Relaxed structures from a DFT study of SiH4 adsorbed on bare Ta(110)

They can include metastable forms and reference structures, such as a clean host or a free molecule. Learned potentials proposed many of the starting structures, and made any amorphous part.

A slab (H4SiTa64), relaxed in r2SCAN+rVV10 with the first 32 atoms held:
69
Lattice="11.4097 0 0 -3.8032 10.7572 0 0 0 24" pbc="T T F"
Ta 0.951 1.345 5
Ta 3.803 1.345 5
Ta 6.656 1.345 5
Ta 9.508 1.345 5
Ta 0 4.034 5
Ta 2.852 4.034 5
Ta 5.705 4.034 5
Ta 8.557 4.034 5
Ta -0.951 6.723 5
Ta 1.902 6.723 5
Ta 4.754 6.723 5
Ta 7.606 6.723 5
Ta -1.902 9.412 5
Ta 0.951 9.412 5
Ta 3.803 9.412 5
Ta 6.656 9.412 5
Ta 0 0 7.329
Ta 2.852 0 7.329
Ta 5.705 0 7.329
Ta 8.557 0 7.329
Ta -0.951 2.689 7.329
Ta 1.902 2.689 7.329
Ta 4.754 2.689 7.329
Ta 7.606 2.689 7.329
Ta -1.902 5.379 7.329
Ta 0.951 5.379 7.329
Ta 3.803 5.379 7.329
Ta 6.656 5.379 7.329
Ta -2.852 8.068 7.329
Ta 0 8.068 7.329
Ta 2.852 8.068 7.329
Ta 5.705 8.068 7.329
Ta 0.949 1.349 9.627
Ta 3.796 1.334 9.627
Ta 9.515 1.355 9.623
Ta -0.003 4.034 9.633
Ta 2.856 4.045 9.646
Ta 5.72 4.024 9.64
Ta 8.56 4.032 9.646
Ta -1.9 9.412 9.646
Ta 0.946 9.408 9.648
Ta 3.79 9.408 9.648
Ta 6.659 9.416 9.613
Ta 6.655 1.338 9.662
Ta -0.953 6.721 9.656
Ta 1.901 6.738 9.655
Ta 4.754 6.718 9.691
Ta 7.613 6.714 9.666
Ta 0.009 0.012 11.872
Ta 2.849 0.019 11.892
Ta 8.515 0.044 11.869
Ta 4.792 2.632 11.868
Ta -0.941 2.693 11.879
Ta 1.877 2.675 11.876
Ta 7.66 2.669 11.896
Ta 9.508 5.347 11.901
Ta 0.908 5.412 11.891
Ta -2.802 8.042 11.895
Ta -0.033 8.104 11.887
Ta 5.803 8.219 11.915
Ta 1.855 10.737 11.893
Ta 3.743 5.283 11.974
Ta 6.635 5.333 11.984
Ta 2.922 8.033 12.036
H 5.169 4.245 12.94
H 2.32 6.285 12.975
H 4.37 9.184 12.955
Si 4.962 6.712 13.689
H 4.794 6.688 15.171

A slab (H4SiTa64), relaxed in r2SCAN+rVV10 with the first 32 atoms held:
69
Lattice="11.4097 0 0 -3.8032 10.7572 0 0 0 24" pbc="T T F"
Ta 0.95 1.34 5
Ta 3.8 1.34 5
Ta 6.66 1.34 5
Ta 9.51 1.34 5
Ta 0 4.03 5
Ta 2.85 4.03 5
Ta 5.7 4.03 5
Ta 8.56 4.03 5
Ta -0.95 6.72 5
Ta 1.9 6.72 5
Ta 4.75 6.72 5
Ta 7.61 6.72 5
Ta -1.9 9.41 5
Ta 0.95 9.41 5
Ta 3.8 9.41 5
Ta 6.66 9.41 5
Ta 0 0 7.33
Ta 2.85 0 7.33
Ta 5.7 0 7.33
Ta 8.56 0 7.33
Ta -0.95 2.69 7.33
Ta 1.9 2.69 7.33
Ta 4.75 2.69 7.33
Ta 7.61 2.69 7.33
Ta -1.9 5.38 7.33
Ta 0.95 5.38 7.33
Ta 3.8 5.38 7.33
Ta 6.66 5.38 7.33
Ta -2.85 8.07 7.33
Ta 0 8.07 7.33
Ta 2.85 8.07 7.33
Ta 5.7 8.07 7.33
Ta 6.651 1.343 9.635
Ta 9.502 1.347 9.645
Ta 3.808 1.352 9.631
Ta 5.707 4.03 9.637
Ta 8.543 4.033 9.633
Ta 1.928 6.729 9.632
Ta 4.763 6.73 9.636
Ta 0.951 9.414 9.644
Ta 3.796 9.406 9.643
Ta 6.652 9.419 9.646
Ta 0.952 1.351 9.658
Ta -0.001 4.032 9.674
Ta 2.864 4.029 9.663
Ta -0.944 6.728 9.673
Ta 7.601 6.729 9.652
Ta -1.904 9.414 9.657
Ta 2.851 0.011 11.908
Ta 5.708 0.003 11.879
Ta 11.338 0.055 11.883
Ta 1.946 2.633 11.925
Ta -0.922 2.68 11.882
Ta 4.779 2.655 11.884
Ta 7.612 2.718 11.881
Ta 3.901 5.368 11.902
Ta 6.645 5.395 11.882
Ta 2.863 8.03 11.908
Ta -2.846 8.108 11.937
Ta -0.012 8.071 11.933
Ta 5.684 8.096 11.881
Ta 4.714 10.746 11.886
Ta 1.141 5.345 11.961
Ta 9.409 5.379 11.957
H -1.373 9.091 12.972
H 0.783 5.074 13.834
Si -0.396 6.247 13.83
H -1.67 5.222 13.86
H -0.396 6.532 15.287

A slab (H4SiTa64), relaxed in rev-vdW-DF2 with the first 32 atoms held:
69
Lattice="11.4314 0 0 -3.8105 10.7776 0 0 0 24.0456" pbc="T T F"
Ta 0.953 1.348 5.009
Ta 3.81 1.348 5.009
Ta 6.669 1.348 5.009
Ta 9.526 1.348 5.009
Ta 0 4.042 5.009
Ta 2.857 4.042 5.009
Ta 5.716 4.042 5.009
Ta 8.573 4.042 5.009
Ta -0.953 6.736 5.009
Ta 1.906 6.736 5.009
Ta 4.763 6.736 5.009
Ta 7.621 6.736 5.009
Ta -1.906 9.43 5.009
Ta 0.953 9.43 5.009
Ta 3.81 9.43 5.009
Ta 6.669 9.43 5.009
Ta 0 0 7.343
Ta 2.857 0 7.343
Ta 5.716 0 7.343
Ta 8.573 0 7.343
Ta -0.953 2.694 7.343
Ta 1.906 2.694 7.343
Ta 4.763 2.694 7.343
Ta 7.621 2.694 7.343
Ta -1.906 5.389 7.343
Ta 0.953 5.389 7.343
Ta 3.81 5.389 7.343
Ta 6.669 5.389 7.343
Ta -2.857 8.083 7.343
Ta 0 8.083 7.343
Ta 2.857 8.083 7.343
Ta 5.716 8.083 7.343
Ta 2.854 4.043 9.642
Ta 6.667 9.433 9.641
Ta 0.951 1.348 9.654
Ta 3.817 1.346 9.658
Ta 6.671 1.345 9.667
Ta 9.525 1.352 9.65
Ta -0.005 4.041 9.65
Ta 5.729 4.037 9.676
Ta 8.582 4.035 9.675
Ta -0.949 6.734 9.667
Ta 4.761 6.737 9.7
Ta 7.63 6.725 9.675
Ta 1.902 6.753 9.673
Ta -1.901 9.425 9.658
Ta 0.951 9.431 9.675
Ta 3.794 9.428 9.672
Ta 2.844 0.011 11.901
Ta 5.68 0.017 11.902
Ta 8.532 0.031 11.906
Ta -0.904 2.659 11.881
Ta 1.917 2.694 11.9
Ta 4.793 2.664 11.905
Ta 3.723 5.293 11.938
Ta 0.909 5.417 11.906
Ta -2.819 8.065 11.905
Ta -0.029 8.111 11.902
Ta 5.776 8.198 11.939
Ta -3.807 10.766 11.9
Ta 7.66 2.695 11.952
Ta -1.893 5.353 11.952
Ta 6.693 5.372 11.983
Ta 2.921 8.038 12.053
H 8.084 4.387 13.035
H 2.335 6.299 13.002
H 4.365 9.169 13.002
Si 5.043 6.538 13.721
H 4.857 6.669 15.206

A slab (H4SiTa64), relaxed in vdW-DF2 with the first 32 atoms held:
69
Lattice="11.7143 0 0 -3.9048 11.0444 0 0 0 24.6408" pbc="T T F"
Ta 0.976 1.381 5.133
Ta 3.905 1.381 5.133
Ta 6.834 1.381 5.133
Ta 9.762 1.381 5.133
Ta 0 4.142 5.133
Ta 2.928 4.142 5.133
Ta 5.857 4.142 5.133
Ta 8.786 4.142 5.133
Ta -0.976 6.902 5.133
Ta 1.953 6.902 5.133
Ta 4.881 6.902 5.133
Ta 7.809 6.902 5.133
Ta -1.953 9.663 5.133
Ta 0.976 9.663 5.133
Ta 3.905 9.663 5.133
Ta 6.834 9.663 5.133
Ta 0 0 7.525
Ta 2.928 0 7.525
Ta 5.857 0 7.525
Ta 8.786 0 7.525
Ta -0.976 2.761 7.525
Ta 1.953 2.761 7.525
Ta 4.881 2.761 7.525
Ta 7.809 2.761 7.525
Ta -1.953 5.523 7.525
Ta 0.976 5.523 7.525
Ta 3.905 5.523 7.525
Ta 6.834 5.523 7.525
Ta -2.928 8.283 7.525
Ta 0 8.283 7.525
Ta 2.928 8.283 7.525
Ta 5.857 8.283 7.525
Ta 0.974 1.382 9.896
Ta 3.911 1.38 9.895
Ta 6.839 1.378 9.909
Ta 9.761 1.385 9.89
Ta -0.004 4.141 9.89
Ta 2.927 4.145 9.879
Ta 5.87 4.137 9.913
Ta 8.794 4.135 9.912
Ta -0.971 6.898 9.909
Ta 1.952 6.919 9.91
Ta 4.881 6.902 9.94
Ta 7.819 6.892 9.912
Ta -1.949 9.658 9.895
Ta 0.976 9.664 9.909
Ta 3.89 9.659 9.909
Ta 6.83 9.664 9.878
Ta 2.912 0.013 12.189
Ta 5.816 0.011 12.185
Ta 8.743 0.029 12.197
Ta -0.918 2.719 12.164
Ta 4.916 2.726 12.187
Ta 1.976 2.77 12.186
Ta 7.854 2.763 12.243
Ta 3.822 5.429 12.239
Ta 9.775 5.481 12.243
Ta 0.934 5.551 12.197
Ta -2.884 8.263 12.187
Ta -0.025 8.318 12.185
Ta 5.917 8.393 12.24
Ta 7.808 11.019 12.186
Ta 6.865 5.5 12.27
Ta 2.994 8.236 12.338
H 8.273 4.504 13.323
H 2.39 6.449 13.275
H 4.477 9.401 13.275
Si 5.213 6.668 14.04
H 5.032 6.795 15.517

A slab (H4SiTa64), relaxed in RPBE with the first 32 atoms held:
69
Lattice="11.5683 0 0 -3.8561 10.9067 0 0 0 24.3336" pbc="T T F"
Ta 0.964 1.364 5.069
Ta 3.856 1.364 5.069
Ta 6.748 1.364 5.069
Ta 9.64 1.364 5.069
Ta 0 4.09 5.069
Ta 2.892 4.09 5.069
Ta 5.784 4.09 5.069
Ta 8.676 4.09 5.069
Ta -0.964 6.816 5.069
Ta 1.928 6.816 5.069
Ta 4.82 6.816 5.069
Ta 7.712 6.816 5.069
Ta -1.928 9.543 5.069
Ta 0.964 9.543 5.069
Ta 3.856 9.543 5.069
Ta 6.748 9.543 5.069
Ta 0 0 7.431
Ta 2.892 0 7.431
Ta 5.784 0 7.431
Ta 8.676 0 7.431
Ta -0.964 2.726 7.431
Ta 1.928 2.726 7.431
Ta 4.82 2.726 7.431
Ta 7.712 2.726 7.431
Ta -1.928 5.454 7.431
Ta 0.964 5.454 7.431
Ta 3.856 5.454 7.431
Ta 6.748 5.454 7.431
Ta -2.892 8.18 7.431
Ta 0 8.18 7.431
Ta 2.892 8.18 7.431
Ta 5.784 8.18 7.431
Ta 0.963 1.364 9.773
Ta 3.863 1.362 9.774
Ta 6.752 1.361 9.787
Ta 9.639 1.368 9.767
Ta -0.005 4.089 9.767
Ta 2.889 4.09 9.755
Ta 5.797 4.085 9.79
Ta 8.684 4.083 9.788
Ta -0.96 6.814 9.787
Ta 1.929 6.833 9.787
Ta 4.818 6.818 9.812
Ta 7.721 6.807 9.79
Ta -1.923 9.537 9.774
Ta 0.961 9.545 9.787
Ta 3.841 9.537 9.786
Ta 6.748 9.546 9.754
Ta 2.881 0.009 12.037
Ta 5.744 0.01 12.034
Ta 8.633 0.027 12.039
Ta -0.912 2.689 12.011
Ta 1.945 2.728 12.034
Ta 4.855 2.691 12.038
Ta 0.923 5.484 12.039
Ta -2.846 8.16 12.038
Ta -0.024 8.215 12.034
Ta 7.716 10.89 12.034
Ta 7.756 2.732 12.086
Ta 3.764 5.353 12.074
Ta 6.771 5.438 12.117
Ta 9.65 5.411 12.086
Ta 5.848 8.3 12.075
Ta 2.971 8.124 12.191
H 2.367 6.361 13.135
H 4.431 9.28 13.135
H 8.171 4.446 13.164
Si 5.099 6.619 13.852
H 4.925 6.742 15.343
